Relaxed crystal structures

Sc2ZrTaN5 (P63/mmc), relaxed in r2SCAN:
{"group": "P6_3/mmc", "cell": {"a": 3.378, "c": 22.306}, "sites": [["Sc", "4f", "1/3", "2/3", 0.1226], ["Zr", "2a", 0, 0, 0], ["Ta", "2b", 0, 0, 0.25], ["N", "2c", "1/3", "2/3", 0.25], ["N", "4e", 0, 0, 0.1588], ["N", "4f", "1/3", "2/3", 0.5522]]}

Sc2ZrTaN5 (Cm), relaxed in r2SCAN:
{"group": "Im", "cell": {"a": 7.188, "b": 4.22, "c": 7.521, "beta": 90.57}, "sites": [["Ta", "2a", 0.215, 0, 0.405], ["Zr", "2a", 0.7563, 0, 0.5863], ["Sc", "2a", 0.5844, 0, 0.1937], ["Sc", "2a", 0.3762, 0, 0.781], ["N", "2a", 0.4664, 0, 0.4932], ["N", "2a", 0.2943, 0, 0.1328], ["N", "2a", 0.8489, 0, 0.3261], ["N", "2a", 0.6615, 0, 0.8769], ["N", "2a", 0.1013, 0, 0.6491]]}

Sc2ZrTaN5 (Cm), relaxed in r2SCAN:
{"group": "Cm", "cell": {"a": 10.714, "b": 3.158, "c": 7.873, "beta": 122.77}, "sites": [["Ta", "2a", 0.2, 0, 0.82], ["Zr", "2a", 0.7532, 0, 0.1997], ["Sc", "2a", 0.3859, 0, 0.6244], ["Sc", "2a", 0.5641, 0, 0.3895], ["N", "2a", -0.0225, 0, 0.5076], ["N", "2a", 0.1776, 0, 0.3183], ["N", "2a", 0.3494, 0, 0.1132], ["N", "2a", 0.6051, 0, 0.8772], ["N", "2a", 0.7763, 0, 0.7072]]}

Sc2ZrTaN5 (Cmc21), relaxed in r2SCAN:
{"group": "Cmc2_1", "cell": {"a": 3.063, "b": 10.289, "c": 13.123}, "sites": [["Sc", "4a", 0, -0.0093, 0], ["Ta", "4a", 0, 0.258, 0.1141], ["Sc", "4a", 0, 0.2706, 0.3912], ["Zr", "4a", 0, 0.5146, 0.2526], ["N", "4a", 0, 0.1639, 0.2487], ["N", "4a", 0, 0.6493, 0.4636], ["N", "4a", 0, 0.6336, 0.0603], ["N", "4a", 0, 0.9161, 0.3537], ["N", "4a", 0, 0.8895, 0.1518]]}

Sc2ZrTaN5 (P-1), relaxed in r2SCAN:
{"group": "P-1", "cell": {"a": 5.566, "b": 6.278, "c": 7.082, "alpha": 102.92, "beta": 105.83, "gamma": 73.07}, "sites": [["Zr", "2i", 0.6997, 0.0499, 0.4092], ["Ta", "2i", 0.519, 0.2433, 0.0176], ["Sc", "2i", 0.2831, 0.4532, 0.5973], ["Sc", "2i", 0.092, 0.6651, 0.1815], ["N", "2i", 0.7513, 0.949, 0.1026], ["N", "2i", 0.5809, 0.1642, 0.695], ["N", "2i", 0.4368, 0.3501, 0.2878], ["N", "2i", 0.229, 0.5364, 0.9119], ["N", "2i", 0.0103, 0.7455, 0.4692]]}

Sc2ZrTaN5 (P1), no spin, relaxed in r2SCAN:
{"group": "P1", "cell": {"a": 5.527, "b": 6.303, "c": 7.122, "alpha": 103.5, "beta": 105.95, "gamma": 72.86}, "sites": [["Zr", "1a", 0.6997, 0.0499, 0.4092], ["Ta", "1a", 0.305, 0.9452, 0.5952], ["Ta", "1a", 0.5164, 0.2467, 0.0212], ["Zr", "1a", 0.4649, 0.7609, 0.9904], ["Sc", "1a", 0.2799, 0.4498, 0.5955], ["Sc", "1a", 0.7096, 0.549, 0.4123], ["Sc", "1a", 0.0819, 0.6578, 0.1856], ["Sc", "1a", 0.9116, 0.3297, 0.8187], ["N", "1a", 0.7512, 0.9554, 0.1099], ["N", "1a", 0.24, 0.0576, 0.8799], ["N", "1a", 0.5689, 0.1565, 0.6895], ["N", "1a", 0.4095, 0.8415, 0.3201], ["N", "1a", 0.4299, 0.3522, 0.29], ["N", "1a", 0.5492, 0.6578, 0.6927], ["N", "1a", 0.2145, 0.5253, 0.9129], ["N", "1a", 0.7708, 0.4571, 0.0888], ["N", "1a", 0.0123, 0.7518, 0.4776], ["N", "1a", 0.9931, 0.2467, 0.5288]]}

Sc2ZrTaN5 (Pbam), relaxed in r2SCAN:
{"group": "Pbam", "cell": {"a": 10.417, "b": 13.054, "c": 3.065}, "sites": [["Sc", "2a", 0, 0, 0], ["Sc", "2d", 0, 0.5, 0.5], ["Sc", "4g", -0.0233, 0.2861, 0], ["Ta", "4h", 0.2278, 0.1161, 0.5], ["Zr", "4g", 0.2484, 0.3687, 0], ["N", "4h", 0.3537, 0.466, 0.5], ["N", "4g", 0.3618, 0.0614, 0], ["N", "4h", 0.3349, 0.2551, 0.5], ["N", "4g", 0.1091, 0.15, 0], ["N", "4h", 0.0975, 0.3562, 0.5]]}

Sc2ZrTaN5 (P-1), relaxed in r2SCAN:
{"group": "P-1", "cell": {"a": 5.595, "b": 6.337, "c": 6.88, "alpha": 103.38, "beta": 84.97, "gamma": 73.25}, "sites": [["Ta", "2i", 0.1328, 0.7896, 0.81], ["Zr", "2i", 0.1379, 0.2898, 0.8078], ["Sc", "2i", 0.7005, 0.6053, 0.6194], ["Sc", "2i", 0.7073, 0.1029, 0.6175], ["N", "2i", 0.002, 0.7551, 0.5038], ["N", "2i", 0.5976, 0.5393, 0.3018], ["N", "2i", 0.5972, 0.0612, 0.3086], ["N", "2i", 0.119, 0.3668, 0.126], ["N", "2i", 0.1332, 0.8758, 0.1116]]}

Sc2ZrTaN5 (C2/m), relaxed in r2SCAN:
{"group": "C2/m", "cell": {"a": 23.018, "b": 3.217, "c": 6.226, "beta": 97.72}, "sites": [["Ta", "4i", 0.055, 0, 0.2782], ["Sc", "4i", 0.0878, 0.5, 0.8019], ["Sc", "4i", 0.1963, 0, 0.0979], ["Zr", "4i", 0.1953, 0, 0.5916], ["N", "4i", 0.0075, 0.5, 0.2519], ["N", "4i", 0.1021, 0, 0.0437], ["N", "4i", 0.1008, 0, 0.5641], ["N", "4i", 0.2058, 0.5, 0.3568], ["N", "4i", 0.1984, 0.5, 0.8484]]}

Sc2ZrTaN5 (P-1), relaxed in r2SCAN:
{"group": "P-1", "cell": {"a": 11.53, "b": 6.457, "c": 6.239, "alpha": 89.96, "beta": 97.83, "gamma": 81.98}, "sites": [["Ta", "2i", 0.1083, 0.9732, 0.2767], ["Ta", "2i", 0.1091, 0.4724, 0.2784], ["Zr", "2i", 0.1849, 0.2056, 0.801], ["Sc", "2i", 0.1818, 0.704, 0.7993], ["Sc", "2i", 0.3962, 0.8984, 0.0994], ["Sc", "2i", 0.3971, 0.4034, 0.1041], ["Zr", "2i", 0.3954, 0.896, 0.5868], ["Sc", "2i", 0.3944, 0.4027, 0.5925], ["N", "2i", 0.0138, 0.2465, 0.2513], ["N", "2i", 0.0125, 0.7466, 0.2517], ["N", "2i", 0.202, 0.9506, 0.0408], ["N", "2i", 0.2027, 0.4485, 0.0419], ["N", "2i", 0.1992, 0.9519, 0.5635], ["N", "2i", 0.1997, 0.4486, 0.5638], ["N", "2i", 0.4131, 0.1431, 0.3515], ["N", "2i", 0.4114, 0.6512, 0.3523], ["N", "2i", 0.3889, 0.1517, 0.8489], ["N", "2i", 0.3962, 0.6532, 0.8488]]}

Sc2ZrTaN5 (C2/m), no spin, relaxed in r2SCAN:
{"group": "C2/m", "cell": {"a": 11.045, "b": 6.331, "c": 25.949, "beta": 98.17}, "sites": [["Zr", "2a", 0, 0, 0], ["Ta", "4i", 0.6782, 0, 0.027], ["Zr", "4i", 0.2076, 0, 0.099], ["Sc", "8j", 0.952, 0.2581, 0.0991], ["Ta", "4i", 0.4004, 0, 0.2023], ["Zr", "4i", 0.9001, 0, 0.2018], ["Sc", "8j", 0.6502, 0.2496, 0.2014], ["Zr", "4i", 0.5967, 0, 0.3068], ["Sc", "8j", 0.3492, 0.2457, 0.3052], ["Sc", "4i", 0.8003, 0, 0.4027], ["Ta", "4i", 0.1208, 0, 0.3746], ["Ta", "4i", 0.4757, 0, 0.4275], ["Zr", "2c", 0, 0, 0.5], ["Sc", "4f", 0.25, 0.25, 0.5], ["N", "4i", 0.3487, 0, 0.0498], ["N", "4i", 0.8545, 0, 0.0501], ["N", "8j", 0.6002, 0.2567, 0.0508], ["N", "4i", 0.0499, 0, 0.15], ["N", "4i", 0.5383, 0, 0.1534], ["N", "8j", 0.3062, 0.2339, 0.1527], ["N", "4i", 0.7499, 0, 0.2496], ["N", "4i", 0.2606, 0, 0.2459], ["N", "8j", 0.492, 0.2358, 0.2463], ["N", "4i", 0.4488, 0, 0.3497], ["N", "4i", 0.9455, 0, 0.3487], ["N", "8j", 0.6972, 0.2451, 0.3481], ["N", "4i", 0.1478, 0, 0.4504], ["N", "4i", 0.6512, 0, 0.4502], ["N", "8j", 0.3986, 0.2561, 0.4507]]}

Sc2ZrTaN5 (Cmcm), relaxed in r2SCAN:
{"group": "Cmcm", "cell": {"a": 3.071, "b": 10.34, "c": 13.066}, "sites": [["Sc", "8f", 0, 0.265, 0.1142], ["Zr", "4c", 0, 0.5186, 0.25], ["Ta", "4a", 0, 0, 0], ["N", "4c", 0, 0.1597, 0.25], ["N", "8f", 0, 0.0903, 0.6435], ["N", "8f", 0, 0.3727, 0.5461]]}

Sc2ZrNbN5 (P-1), no spin, relaxed in r2SCAN:
{"group": "P-1", "cell": {"a": 5.578, "b": 6.34, "c": 6.954, "alpha": 103.25, "beta": 84.46, "gamma": 73.2}, "sites": [["Nb", "2i", 0.124, 0.7934, 0.8228], ["Sc", "2i", 0.1407, 0.2897, 0.8087], ["Zr", "2i", 0.6989, 0.6085, 0.6231], ["Sc", "2i", 0.7085, 0.1014, 0.6138], ["N", "2i", -0.0018, 0.7523, 0.5012], ["N", "2i", 0.5902, 0.5428, 0.3067], ["N", "2i", 0.5886, 0.0649, 0.312], ["N", "2i", 0.1182, 0.3672, 0.1268], ["N", "2i", 0.1319, 0.8777, 0.112]]}

Sc2ZrNbN5 (Cmcm), no spin, relaxed in r2SCAN:
{"group": "Cmcm", "cell": {"a": 3.075, "b": 10.34, "c": 13.055}, "sites": [["Sc", "8f", 0, 0.2653, 0.1139], ["Zr", "4c", 0, 0.5191, 0.25], ["Nb", "4a", 0, 0, 0], ["N", "4c", 0, 0.1597, 0.25], ["N", "8f", 0, 0.0905, 0.6438], ["N", "8f", 0, 0.372, 0.5463]]}

Sc2ZrTaN5 (P-1), relaxed in r2SCAN:
{"group": "P-1", "cell": {"a": 5.349, "b": 6.165, "c": 13.1, "alpha": 83.28, "beta": 89.68, "gamma": 73.22}, "sites": [["Sc", "2i", 0.2129, 0.1553, 0.1641], ["Sc", "2i", 0.2368, 0.5838, 0.4453], ["Sc", "2i", 0.2618, 0.4474, 0.9448], ["Sc", "2i", 0.2652, 0.9475, 0.9446], ["Zr", "2i", 0.2857, 0.7554, 0.7004], ["Zr", "2i", 0.2821, 0.2557, 0.6943], ["Ta", "2i", 0.214, 0.6552, 0.1653], ["Ta", "2i", 0.2281, 0.0907, 0.4425], ["N", "2i", 0.0053, 0.749, 0.0027], ["N", "2i", 0.0416, 0.6036, 0.5958], ["N", "2i", 0.0487, 0.0784, 0.5925], ["N", "2i", 0.0568, 0.5226, 0.7983], ["N", "2i", 0.0616, 0.0466, 0.7967], ["N", "2i", 0.4224, 0.5707, 0.2979], ["N", "2i", 0.4233, 0.0674, 0.308], ["N", "2i", 0.4534, 0.8537, 0.103], ["N", "2i", 0.4603, 0.3659, 0.1072], ["N", "2i", 0.4901, 0.239, 0.5035]]}
